CdSnBr6 (R-3)

This crystal was built from CdOsF6 (R-3; itself a constructed crystal) by replacing F by Br, then replacing Os by Sn.

Method
The geometry is from r2SCAN (VASP, 450 eV cutoff) under symmetry constraints. Single-point runs followed with the hybrid HSE06 (VASP). Values from PBEsol (GPAW) follow a separate relaxation.

Computing times, on virtual CPUs of a shared Intel Xeon server
Method | k-points | One run
r2SCAN (VASP) | 7×7×7 | not given
PBEsol (GPAW) | 7×7×7 | 2.1 min on 8 CPUs
mBEEF (VASP) | 7×7×7 | not given
LAK (VASP) | 7×7×7 | not given
HSE06 (VASP) | 4×4×4 | not given
One run is the wall time to compute the 8-atom cell from scratch, at fixed geometry with those k-points, plus any analysis of its bands, orbitals and charges, which differs between methods.

The formation energy's elemental references include the Br2 molecule. Optical values are for the mean permittivity over polarisations, from direct transitions, broadened by 0.1 eV or more, and lack excitons, local fields and phonons. They have a k-mesh of their own (10×10×10), which can leave them a few per cent off. The onset of absorption is not the band gap. In tests on known crystals, it was typically 23% too low in PBEsol and 8% too low in r2SCAN.

Properties
Band gap (eV): r2SCAN gives 1.38, HSE06 gives 1.97, PBEsol gives 0.95
Formation energy (eV/atom): r2SCAN gives −0.929, PBEsol gives −0.826
Volume per atom (Å³): r2SCAN gives 30.05, PBEsol gives 29.03
Onset of strong absorption (10 per μm), in eV: r2SCAN gives 2.23, PBEsol gives 1.83

In r2SCAN the gap is direct; the valence edge is mainly Br p; the conduction edge is mainly Br p and Sn s.

Stability
At 0 K, the machine-learned potential PET-OMAD-S finds no imaginary vibration in a supercell of 64 atoms.

Structure
The crystal is trigonal (R-3). Its primitive cell in JSON:
{"lattice_angstrom": [[3.3619, 1.941, 6.1406], [-3.3619, 1.941, 6.1406], [0.0, -3.882, 6.1406]], "species": ["Br", "Br", "Br", "Br", "Br", "Br", "Cd", "Sn"], "fractional": [[0.7369, 0.0912, 0.4274], [0.2631, 0.9088, 0.5726], [0.0912, 0.4274, 0.7369], [0.9088, 0.5726, 0.2631], [0.4274, 0.7369, 0.0912], [0.5726, 0.2631, 0.9088], [0.0, 0.0, 0.0], [0.5, 0.5, 0.5]]}